Relaxed surfaces of Ag2CdSnTe2Se2 (Fmm2)

Miller indices refer to the conventional cell with roughly a = 8.8 Å, b = 9.0 Å, c = 12.7 Å. A slab's termination, or an adsorbate's site, needn't be the most stable one. Unless it was free, the lattice is the bulk crystal's, which may come from another functional.

A (001) slab (4 Ag, 2 Cd, 4 Se, 2 Sn and 4 Te atoms), relaxed in r2SCAN+rVV10 with the first 6 atoms held:
16
Lattice="6.2122 0 0 -0.1879 6.2094 0 0 0 26.9774" pbc="T T F"
Te 4.601 1.563 11.772
Te 1.423 4.647 11.772
Ag 3.106 0 13.489
Ag -0.094 3.105 13.489
Se 1.443 1.488 14.872
Se 4.581 4.722 14.872
Ag 3.106 0 8.424
Se 1.426 1.804 8.534
Se 4.598 4.405 8.534
Cd 0 0 10.004
Sn 3.012 3.105 10.116
Sn 0 0 16.405
Cd 3.012 3.105 16.401
Te 4.382 1.231 18.103
Te 1.642 4.978 18.103
Ag -0.094 3.105 18.355

A (001) slab (4 Ag, 2 Cd, 4 Se, 2 Sn and 4 Te atoms), relaxed in r2SCAN+rVV10 with the first 8 atoms held:
16
Lattice="6.2122 0 0 -0.1879 6.2094 0 0 0 25.2605" pbc="T T F"
Cd 0 0 10.055
Sn 3.012 3.105 10.13
Te 4.601 1.563 11.772
Te 1.423 4.647 11.772
Ag 3.106 0 13.489
Ag -0.094 3.105 13.489
Se 1.443 1.488 14.872
Se 4.581 4.722 14.872
Ag 3.106 0 7.518
Ag -0.094 3.105 7.518
Se 1.492 1.538 8.441
Se 4.533 4.672 8.441
Sn 0 0 16.449
Cd 3.012 3.105 16.44
Te 4.646 1.519 18.086
Te 1.378 4.69 18.086
